Relaxed structures from a DFT study of NbCl adsorbed on Si-terminated NbSi2(10-12)

They can include metastable forms and reference structures, such as a clean host or a free molecule. Learned potentials proposed many of the starting structures, and made any amorphous part.

A slab (ClNb28Si60), relaxed in rev-vdW-DF2 with the first 45 atoms held:
89
Lattice="14.3393 0 0 -4.658 10.7008 0 0 0 25" pbc="T T F"
Si 10.837 1.617 6
Si 6.56 2.243 6.037
Si -0.275 5.184 6
Si 9.787 5.81 6.037
Si 2.952 8.751 6
Si -1.325 9.377 6.037
Si 13.782 0.504 6.487
Si 2.67 4.071 6.487
Si 5.897 7.638 6.487
Nb 8.364 0.541 6.881
Si 4.105 1.081 6.863
Nb 11.592 4.108 6.881
Si 7.332 4.648 6.863
Nb 0.479 7.674 6.881
Si 10.559 8.215 6.863
Nb 0.284 2.986 7.313
Nb 3.511 6.553 7.313
Nb 6.738 10.12 7.313
Nb 1.702 0.082 7.744
Nb 4.929 3.648 7.744
Nb 8.156 7.215 7.744
Si 9.119 3.031 7.763
Si -1.993 6.598 7.763
Si 1.234 10.165 7.763
Si 12.238 1.901 8.138
Si 1.126 5.468 8.138
Si 4.353 9.035 8.138
Si 6.803 2.023 8.588
Si 2.526 2.649 8.626
Si 10.03 5.59 8.588
Si 5.753 6.216 8.626
Si -1.082 9.157 8.588
Si 8.981 9.783 8.626
Si 9.748 0.911 9.076
Si -1.364 4.478 9.076
Si 1.863 8.045 9.076
Nb 4.331 0.947 9.47
Si 0.071 1.487 9.451
Nb 7.558 4.514 9.47
Si 3.298 5.054 9.451
Nb 10.785 8.081 9.47
Si 6.525 8.621 9.451
Nb 10.589 3.393 9.901
Nb -0.523 6.96 9.901
Nb 2.704 10.526 9.901
Nb 12.006 0.505 10.325
Si 5.088 3.419 10.32
Nb 0.897 4.034 10.301
Si 8.306 6.99 10.323
Nb 4.115 7.629 10.322
Si -2.795 10.553 10.32
Si 8.224 2.299 10.719
Si 11.433 5.856 10.709
Si 0.336 9.437 10.733
Si 2.737 2.416 11.232
Si 12.827 3.038 11.17
Si 1.728 6.635 11.182
Si 4.951 10.208 11.183
Si 5.953 5.999 11.265
Si 9.176 9.564 11.263
Si 5.701 1.318 11.718
Si 8.936 4.888 11.706
Si -2.163 8.451 11.705
Nb 0.326 1.385 12.035
Nb 3.533 4.947 12.032
Si -0.708 5.435 11.975
Nb 6.763 8.519 12.045
Si 2.557 9.041 12.218
Si 10.464 1.911 12.253
Nb 3.35 0.199 12.412
Nb 6.588 3.768 12.408
Nb 9.815 7.334 12.422
Nb 7.954 0.886 12.875
Si 1.118 3.878 12.949
Nb 11.22 4.482 12.903
Nb 0.062 7.969 12.884
Si 12.275 0.303 12.957
Si 4.367 7.406 12.95
Si 4.174 2.649 13.197
Si 7.438 6.211 13.217
Si -3.68 9.776 13.208
Si 13.041 2.794 13.594
Si 8.912 3.304 13.607
Si 1.801 6.196 13.611
Si 4.976 9.796 13.59
Si 1.017 10.415 13.615
Si -2.316 6.868 13.704
Nb -0.505 5.278 14.553
Cl -0.178 4.908 16.814

A slab (ClNb28Si60), relaxed in rev-vdW-DF2 with the first 45 atoms held:
89
Lattice="14.3393 0 0 -4.658 10.7008 0 0 0 25" pbc="T T F"
Si 10.837 1.617 6
Si 6.56 2.243 6.037
Si -0.275 5.184 6
Si 9.787 5.81 6.037
Si 2.952 8.751 6
Si -1.325 9.377 6.037
Si 13.782 0.504 6.487
Si 2.67 4.071 6.487
Si 5.897 7.638 6.487
Nb 8.364 0.541 6.881
Si 4.105 1.081 6.863
Nb 11.592 4.108 6.881
Si 7.332 4.648 6.863
Nb 0.479 7.674 6.881
Si 10.559 8.215 6.863
Nb 0.284 2.986 7.313
Nb 3.511 6.553 7.313
Nb 6.738 10.12 7.313
Nb 1.702 0.082 7.744
Nb 4.929 3.648 7.744
Nb 8.156 7.215 7.744
Si 9.119 3.031 7.763
Si -1.993 6.598 7.763
Si 1.234 10.165 7.763
Si 12.238 1.901 8.138
Si 1.126 5.468 8.138
Si 4.353 9.035 8.138
Si 6.803 2.023 8.588
Si 2.526 2.649 8.626
Si 10.03 5.59 8.588
Si 5.753 6.216 8.626
Si -1.082 9.157 8.588
Si 8.981 9.783 8.626
Si 9.748 0.911 9.076
Si -1.364 4.478 9.076
Si 1.863 8.045 9.076
Nb 4.331 0.947 9.47
Si 0.071 1.487 9.451
Nb 7.558 4.514 9.47
Si 3.298 5.054 9.451
Nb 10.785 8.081 9.47
Si 6.525 8.621 9.451
Nb 10.589 3.393 9.901
Nb -0.523 6.96 9.901
Nb 2.704 10.526 9.901
Nb 12.009 0.511 10.33
Si 5.081 3.422 10.321
Nb 0.893 4.043 10.309
Si 8.302 6.988 10.315
Nb 4.115 7.633 10.323
Si -2.789 10.561 10.31
Si 8.221 2.303 10.718
Si 11.428 5.862 10.737
Si 0.346 9.445 10.725
Si 2.744 2.423 11.227
Si 12.821 3.055 11.168
Si 5.953 6.001 11.247
Si 1.729 6.64 11.194
Si 4.955 10.211 11.188
Si 9.179 9.569 11.254
Si 5.704 1.323 11.716
Si 8.957 4.898 11.712
Si -2.144 8.468 11.655
Nb 0.341 1.382 12.012
Nb 3.524 4.949 12.049
Si -0.711 5.427 11.99
Nb 6.771 8.524 12.046
Si 2.568 9.036 12.213
Si 10.476 1.89 12.263
Nb 3.358 0.204 12.405
Nb 6.592 3.774 12.398
Nb 9.808 7.35 12.41
Nb 7.954 0.883 12.874
Nb 0.066 7.988 12.871
Si 12.273 0.284 12.97
Si 1.097 3.861 12.986
Nb 11.245 4.522 13.012
Si 4.402 7.363 12.956
Si 4.176 2.647 13.202
Si 7.42 6.207 13.208
Si -3.651 9.771 13.189
Si 13.118 2.711 13.564
Si 8.886 3.277 13.565
Si 1.731 6.169 13.637
Si 4.914 9.737 13.59
Si 1.027 10.417 13.609
Si -2.308 7.112 13.682
Nb -0.745 5.233 14.477
Cl 11.533 4.657 15.712
